Relaxed crystal structures

PdSiSe (Pca21), relaxed in r2SCAN+rVV10:
{"group": "Pca2_1", "cell": {"a": 5.941, "b": 6.073, "c": 5.879}, "sites": [["Pd", "4a", 0.0179, 0.2315, 0.996], ["Si", "4a", 0.6095, 0.8752, 0.6112], ["Se", "4a", 0.3838, 0.6398, 0.3904]]}

PdSiSe (P213), relaxed in r2SCAN+rVV10:
{"group": "P2_13", "cell": {"a": 5.96}, "sites": [["Pd", "4a", 0.9851, 0.9851, 0.9851], ["Si", "4a", 0.3911, 0.3911, 0.3911], ["Se", "4a", 0.6193, 0.6193, 0.6193]]}

PdSe (P42/m), relaxed in r2SCAN+rVV10:
{"group": "P4_2/m", "cell": {"a": 6.757, "c": 6.932}, "sites": [["Pd", "2e", 0, 0, 0.25], ["Pd", "2c", 0, 0.5, 0], ["Pd", "4j", 0.4689, 0.2605, 0], ["Se", "8k", 0.194, 0.3074, 0.2294]]}

PdSe (P42/mmc), relaxed in r2SCAN+rVV10:
{"group": "P4_2/mmc", "cell": {"a": 3.64, "c": 6.497}, "sites": [["Pd", "2c", 0, 0.5, 0], ["Se", "2e", 0, 0, 0.25]]}

PdSe2 (C2/c), relaxed in r2SCAN+rVV10:
{"group": "C2/c", "cell": {"a": 11.453, "b": 4.089, "c": 6.67, "beta": 128.33}, "sites": [["Pd", "4d", 0.25, 0.25, 0.5], ["Se", "8f", 0.608, 0.329, 0.1625]]}

SiSe2 (I-42d), relaxed in r2SCAN+rVV10:
{"group": "I-42d", "cell": {"a": 5.784, "c": 9.171}, "sites": [["Si", "4a", 0, 0, 0], ["Se", "8d", 0.2334, 0.25, 0.125]]}

SiSe2 (Fdd2), relaxed in r2SCAN+rVV10:
{"group": "Fdd2", "cell": {"a": 12.028, "b": 23.096, "c": 7.139}, "sites": [["Si", "8a", 0, 0, 0], ["Si", "16b", 0.1275, 0.1368, -0.0108], ["Se", "16b", 0.0512, 0.0732, 0.1992], ["Se", "16b", 0.1607, 0.9779, 0.8435], ["Se", "16b", 0.0624, 0.1282, 0.6885]]}

PdSi4Se8 (P-4), relaxed in r2SCAN+rVV10:
{"group": "P-4", "cell": {"a": 5.646, "c": 9.76}, "sites": [["Pd", "1b", 0, 0, 0.5], ["Si", "1a", 0, 0, 0], ["Si", "1d", 0.5, 0.5, 0.5], ["Si", "2g", 0, 0.5, 0.2451], ["Se", "4h", 0.238, 0.2498, 0.1223], ["Se", "4h", 0.2623, 0.2637, 0.6371]]}

PdSiSe3 (Pnnm), relaxed in r2SCAN+rVV10:
{"group": "Pnnm", "cell": {"a": 9.248, "b": 7.002, "c": 7.309}, "sites": [["Pd", "4f", 0, 0.5, 0.2478], ["Si", "4g", 0.1394, 0.1009, 0], ["Se", "4g", 0.1754, 0.4256, 0], ["Se", "4g", 0.3396, 0.9053, 0], ["Se", "4e", 0, 0, 0.2406]]}

SiSe2 (Fdd2), relaxed in r2SCAN+D4:
{"group": "Fdd2", "cell": {"a": 12.024, "b": 23.108, "c": 7.187}, "sites": [["Si", "8a", 0, 0, 0], ["Si", "16b", 0.128, 0.1367, 0.9902], ["Se", "16b", 0.0511, 0.0732, 0.1978], ["Se", "16b", 0.1602, 0.9777, 0.8436], ["Se", "16b", 0.0632, 0.1284, 0.6913]]}

Pd2SiSe4 (I4/m), relaxed in rev-vdW-DF2:
{"group": "I4/m", "cell": {"a": 6.899, "c": 13.359}, "sites": [["Pd", "4c", 0, 0.5, 0], ["Pd", "4e", 0, 0, 0.1328], ["Si", "4d", 0, 0.5, 0.25], ["Se", "16i", 0.3172, 0.1721, 0.1326]]}

PdSiSe3 (P4/m), relaxed in rev-vdW-DF2:
{"group": "P4/m", "cell": {"a": 7.11, "c": 9.608}, "sites": [["Pd", "2e", 0, 0.5, 0], ["Pd", "2g", 0, 0, 0.1828], ["Si", "4i", 0, 0.5, 0.3434], ["Se", "8l", 0.3131, 0.1609, 0.1825], ["Se", "4k", 0.1808, 0.3344, 0.5]]}

Pd2SiSe4 (I422), relaxed in rev-vdW-DF2:
{"group": "I422", "cell": {"a": 6.846, "c": 13.419}, "sites": [["Pd", "4d", 0, 0.5, 0.25], ["Pd", "4e", 0, 0, 0.1124], ["Si", "4c", 0, 0.5, 0], ["Se", "16k", 0.3197, 0.1765, 0.1176]]}

PdSiSe3 (P4212), relaxed in rev-vdW-DF2:
{"group": "P42_12", "cell": {"a": 7.034, "c": 9.636}, "sites": [["Pd", "2a", 0, 0, 0], ["Pd", "2c", 0, 0.5, 0.1849], ["Si", "4d", 0, 0, 0.3431], ["Se", "8g", 0.8321, 0.1845, 0.1825], ["Se", "4f", 0.1746, 0.1746, 0.5]]}

PdSiSe3 (P4/mnc), relaxed in r2SCAN+rVV10:
{"group": "P4/mnc", "cell": {"a": 7.095, "c": 19.11}, "sites": [["Pd", "4c", 0, 0.5, 0], ["Pd", "4e", 0, 0, 0.0922], ["Si", "8f", 0, 0.5, 0.1716], ["Se", "16i", 0.1588, 0.3142, 0.0915], ["Se", "8g", 0.1711, 0.6711, 0.25]]}
